Relaxed structures: P4/nmm SnO(001) on R-3m KErTe2(0001)

7 cells of SnO(001) on 6 of KErTe2(0001), with [120] along [1-210]; the film is strained by +4.8% and −3.6% in the plane and +0.2% along its normal. The learned potential PET-MAD placed the film on the substrate, for up to three pairs of terminations. DFT then relaxed up to 6 Å on each side of the interface, with the rest of the substrate held and the rest of the film rigid, and the same atoms of each slab alone.

The interface (18 Er, 18 K, 70 O, 70 Sn and 36 Te atoms), relaxed in r2SCAN+rVV10:
212
Lattice="-8.857 0 0 -2.2142 -11.5056 0 0 0 61.44" pbc="T T F"
K -8.87 -7.682 6.603
K -2.227 -3.847 6.603
K -4.441 -0.012 6.603
Te -2.247 -8.97 8.603
Te -6.607 -8.931 8.604
Te -8.821 -5.095 8.604
Te -4.461 -5.135 8.603
Te -6.676 -1.3 8.603
Te -2.178 -1.26 8.604
Er -8.874 -10.239 10.334
Er -2.231 -6.404 10.334
Er -4.446 -2.569 10.334
Er -4.415 -10.223 10.351
Er -6.629 -6.388 10.351
Er -8.844 -2.553 10.351
Te -8.857 -7.67 12.07
Te -4.428 -7.67 12.07
Te -6.643 -3.835 12.07
Te -2.214 -3.835 12.07
Te -4.428 0 12.07
Te 0 0 12.07
K -6.643 -8.949 14.424
K -2.214 -8.949 14.424
K -8.857 -5.114 14.424
K -4.428 -5.114 14.424
K -6.643 -1.278 14.424
K -2.214 -1.278 14.424
Te -8.857 -10.227 16.778
Te -4.428 -10.227 16.778
Te -6.643 -6.392 16.778
Te -2.214 -6.392 16.778
Te -8.857 -2.557 16.778
Te -4.428 -2.557 16.778
Er -8.857 -7.67 18.477
Er -4.428 -7.67 18.477
Er -6.643 -3.835 18.477
Er -2.214 -3.835 18.477
Er -4.428 0 18.477
Er 0 0 18.477
Te -6.643 -8.949 20.177
Te -2.214 -8.949 20.177
Te -8.857 -5.114 20.177
Te -4.428 -5.114 20.177
Te -6.643 -1.278 20.177
Te -2.214 -1.278 20.177
K -8.857 -10.227 22.531
K -4.428 -10.227 22.531
K -6.643 -6.392 22.531
K -2.214 -6.392 22.531
K -8.857 -2.557 22.531
K -4.428 -2.557 22.531
Te -8.857 -7.67 24.885
Te -4.428 -7.67 24.885
Te -6.643 -3.835 24.885
Te -2.214 -3.835 24.885
Te -4.428 0 24.885
Te 0 0 24.885
Er -2.231 -8.958 26.573
Er -6.628 -8.938 26.61
Er -8.84 -5.103 26.605
Er -4.442 -5.123 26.566
Er -6.658 -1.278 26.565
Er -2.198 -1.264 26.608
Te -4.473 -2.574 28.244
Te -8.896 -10.239 28.264
Te -4.395 -10.203 28.301
Te -6.602 -6.363 28.29
Te -2.249 -6.418 28.26
Te -8.81 -2.526 28.29
K -2.221 -3.823 30.24
K -8.843 -7.644 30.318
K -4.449 -0.025 30.301
Sn -4.353 -11.351 33.321
Sn -2.448 -8.046 33.309
Sn -5.934 -6.418 33.291
Sn -7.504 -1.474 33.279
Sn -7.828 -9.689 33.378
Sn -9.404 -4.786 33.358
Sn -4.033 -3.109 33.356
O -3.397 -9.7 34.429
O -4.18 -7.228 34.416
O -4.99 -4.766 34.447
O -8.451 -3.125 34.441
O -5.753 -2.295 34.443
O -0.403 -0.664 34.413
O -8.778 -11.336 34.478
O -6.101 -10.52 34.47
O -9.555 -8.87 34.467
O -6.872 -8.054 34.497
O -1.506 -6.413 34.504
O -7.689 -5.596 34.451
O -2.284 -3.947 34.468
O -3.082 -1.479 34.512
Sn -10.524 -10.529 35.604
Sn -5.125 -8.868 35.611
Sn -8.62 -7.23 35.646
Sn -3.25 -5.595 35.62
Sn -6.722 -3.941 35.602
Sn -1.331 -2.296 35.62
Sn -4.827 -0.66 35.64
Sn -4.354 -11.337 38.06
Sn -7.833 -9.694 38.06
Sn -2.456 -8.05 38.06
Sn -5.935 -6.406 38.06
Sn -9.415 -4.763 38.06
Sn -4.037 -3.119 38.06
Sn -7.517 -1.475 38.06
O -8.784 -11.338 39.217
O -6.092 -10.514 39.196
O -3.407 -9.694 39.217
O -9.571 -8.87 39.196
O -6.886 -8.051 39.217
O -4.194 -7.227 39.196
O -1.509 -6.407 39.217
O -7.674 -5.583 39.196
O -4.988 -4.764 39.217
O -2.296 -3.94 39.196
O -8.468 -3.12 39.217
O -5.776 -2.296 39.196
O -3.09 -1.476 39.217
O -0.398 -0.652 39.196
Sn -10.522 -10.515 40.352
Sn -5.145 -8.871 40.352
Sn -8.624 -7.227 40.352
Sn -3.247 -5.583 40.352
Sn -6.726 -3.94 40.352
Sn -1.349 -2.296 40.352
Sn -4.828 -0.652 40.352
Sn -4.354 -11.337 42.839
Sn -7.833 -9.694 42.839
Sn -2.456 -8.05 42.839
Sn -5.935 -6.406 42.839
Sn -9.415 -4.763 42.839
Sn -4.037 -3.119 42.839
Sn -7.517 -1.475 42.839
O -8.784 -11.338 43.996
O -6.092 -10.514 43.975
O -3.407 -9.694 43.996
O -9.571 -8.87 43.975
O -6.886 -8.051 43.996
O -4.194 -7.227 43.975
O -1.509 -6.407 43.996
O -7.674 -5.583 43.975
O -4.988 -4.764 43.996
O -2.296 -3.94 43.975
O -8.468 -3.12 43.996
O -5.776 -2.296 43.975
O -3.09 -1.476 43.996
O -0.398 -0.652 43.975
Sn -10.522 -10.515 45.131
Sn -5.145 -8.871 45.131
Sn -8.624 -7.227 45.131
Sn -3.247 -5.583 45.131
Sn -6.726 -3.94 45.131
Sn -1.349 -2.296 45.131
Sn -4.828 -0.652 45.131
Sn -4.354 -11.337 47.618
Sn -7.833 -9.694 47.618
Sn -2.456 -8.05 47.618
Sn -5.935 -6.406 47.618
Sn -9.415 -4.763 47.618
Sn -4.037 -3.119 47.618
Sn -7.517 -1.475 47.618
O -8.784 -11.338 48.775
O -6.092 -10.514 48.754
O -3.407 -9.694 48.775
O -9.571 -8.87 48.754
O -6.886 -8.051 48.775
O -4.194 -7.227 48.754
O -1.509 -6.407 48.775
O -7.674 -5.583 48.754
O -4.988 -4.764 48.775
O -2.296 -3.94 48.754
O -8.468 -3.12 48.775
O -5.776 -2.296 48.754
O -3.09 -1.476 48.775
O -0.398 -0.652 48.754
Sn -10.522 -10.515 49.91
Sn -5.145 -8.871 49.91
Sn -8.624 -7.227 49.91
Sn -3.247 -5.583 49.91
Sn -6.726 -3.94 49.91
Sn -1.349 -2.296 49.91
Sn -4.828 -0.652 49.91
Sn -4.351 -11.327 52.487
Sn -7.831 -9.684 52.487
Sn -2.453 -8.04 52.487
Sn -5.933 -6.396 52.487
Sn -9.412 -4.753 52.487
Sn -4.035 -3.109 52.487
Sn -7.514 -1.465 52.487
O -8.782 -11.327 53.646
O -6.092 -10.506 53.622
O -3.405 -9.684 53.646
O -9.572 -8.862 53.622
O -6.884 -8.04 53.646
O -4.194 -7.219 53.622
O -1.507 -6.396 53.646
O -7.674 -5.575 53.622
O -4.986 -4.753 53.646
O -2.296 -3.931 53.622
O -8.466 -3.109 53.646
O -5.776 -2.288 53.622
O -3.088 -1.466 53.646
O -0.399 -0.644 53.622
Sn -10.519 -10.506 54.789
Sn -5.142 -8.862 54.789
Sn -8.621 -7.219 54.789
Sn -3.244 -5.575 54.789
Sn -6.723 -3.931 54.789
Sn -1.346 -2.288 54.789
Sn -4.825 -0.644 54.789

The strained slab of P4/nmm SnO(001) alone (70 O and 70 Sn atoms), relaxed in r2SCAN+rVV10:
140
Lattice="-8.857 0 0 -2.2142 -11.5056 0 0 0 35.84" pbc="T T F"
Sn -4.362 -11.321 7.117
Sn -7.842 -9.677 7.117
Sn -2.464 -8.033 7.117
Sn -5.944 -6.39 7.117
Sn -9.424 -4.745 7.117
Sn -4.046 -3.103 7.117
Sn -7.525 -1.458 7.117
O -8.792 -11.321 8.284
O -6.105 -10.499 8.259
O -3.415 -9.677 8.283
O -9.585 -8.855 8.259
O -6.894 -8.033 8.284
O -4.207 -7.211 8.259
O -1.517 -6.389 8.283
O -7.687 -5.568 8.259
O -4.996 -4.746 8.284
O -2.309 -3.924 8.259
O -8.476 -3.102 8.283
O -5.788 -2.281 8.259
O -3.099 -1.459 8.283
O -0.411 -0.636 8.259
Sn -10.531 -10.498 9.419
Sn -5.154 -8.855 9.419
Sn -8.633 -7.211 9.419
Sn -3.255 -5.567 9.419
Sn -6.735 -3.924 9.419
Sn -1.358 -2.28 9.419
Sn -4.837 -0.637 9.419
Sn -4.366 -11.327 11.995
Sn -7.845 -9.683 11.995
Sn -2.468 -8.04 11.995
Sn -5.947 -6.396 11.995
Sn -9.427 -4.753 11.995
Sn -4.049 -3.109 11.995
Sn -7.529 -1.465 11.995
O -6.104 -10.504 13.131
O -9.584 -8.86 13.131
O -4.206 -7.217 13.131
O -7.686 -5.573 13.131
O -2.308 -3.929 13.131
O -5.788 -2.286 13.131
O -0.41 -0.642 13.131
O -8.796 -11.328 13.151
O -3.419 -9.684 13.151
O -6.899 -8.041 13.151
O -1.521 -6.397 13.151
O -5.001 -4.753 13.151
O -8.48 -3.11 13.151
O -3.103 -1.466 13.151
Sn -10.534 -10.504 14.287
Sn -5.157 -8.861 14.287
Sn -8.636 -7.217 14.287
Sn -3.259 -5.573 14.287
Sn -6.739 -3.93 14.287
Sn -1.361 -2.286 14.287
Sn -4.841 -0.642 14.287
Sn -4.366 -11.327 16.774
Sn -7.845 -9.683 16.774
Sn -2.468 -8.04 16.774
Sn -5.947 -6.396 16.774
Sn -9.427 -4.753 16.774
Sn -4.049 -3.109 16.774
Sn -7.529 -1.465 16.774
O -8.796 -11.328 17.93
O -6.104 -10.504 17.91
O -3.419 -9.684 17.93
O -9.584 -8.86 17.91
O -6.899 -8.041 17.93
O -4.206 -7.217 17.91
O -1.521 -6.397 17.93
O -7.686 -5.573 17.91
O -5.001 -4.753 17.93
O -2.308 -3.929 17.91
O -8.48 -3.11 17.93
O -5.788 -2.286 17.91
O -3.103 -1.466 17.93
O -0.41 -0.642 17.91
Sn -10.534 -10.504 19.066
Sn -5.157 -8.861 19.066
Sn -8.636 -7.217 19.066
Sn -3.259 -5.573 19.066
Sn -6.739 -3.93 19.066
Sn -1.361 -2.286 19.066
Sn -4.841 -0.642 19.066
Sn -4.366 -11.327 21.553
Sn -7.845 -9.683 21.553
Sn -2.468 -8.04 21.553
Sn -5.947 -6.396 21.553
Sn -9.427 -4.753 21.553
Sn -4.049 -3.109 21.553
Sn -7.529 -1.465 21.553
O -8.796 -11.328 22.709
O -6.104 -10.504 22.689
O -3.419 -9.684 22.709
O -9.584 -8.86 22.689
O -6.899 -8.041 22.709
O -4.206 -7.217 22.689
O -1.521 -6.397 22.709
O -7.686 -5.573 22.689
O -5.001 -4.753 22.709
O -2.308 -3.929 22.689
O -8.48 -3.11 22.709
O -5.788 -2.286 22.689
O -3.103 -1.466 22.709
O -0.41 -0.642 22.689
Sn -10.534 -10.504 23.845
Sn -5.157 -8.861 23.845
Sn -8.636 -7.217 23.845
Sn -3.259 -5.573 23.845
Sn -6.739 -3.93 23.845
Sn -1.361 -2.286 23.845
Sn -4.841 -0.642 23.845
Sn -4.364 -11.317 26.421
Sn -7.843 -9.673 26.421
Sn -2.466 -8.03 26.421
Sn -5.945 -6.386 26.421
Sn -9.425 -4.742 26.421
Sn -4.047 -3.099 26.421
Sn -7.527 -1.455 26.421
O -8.794 -11.317 27.581
O -6.105 -10.496 27.557
O -3.417 -9.674 27.581
O -9.584 -8.852 27.557
O -6.896 -8.03 27.581
O -4.207 -7.208 27.557
O -1.519 -6.386 27.581
O -7.686 -5.565 27.557
O -4.998 -4.743 27.581
O -2.309 -3.921 27.557
O -8.478 -3.099 27.581
O -5.788 -2.277 27.557
O -3.1 -1.455 27.581
O -0.411 -0.634 27.557
Sn -10.531 -10.496 28.724
Sn -5.154 -8.852 28.724
Sn -8.634 -7.208 28.724
Sn -3.256 -5.565 28.724
Sn -6.736 -3.921 28.724
Sn -1.358 -2.277 28.724
Sn -4.838 -0.634 28.724
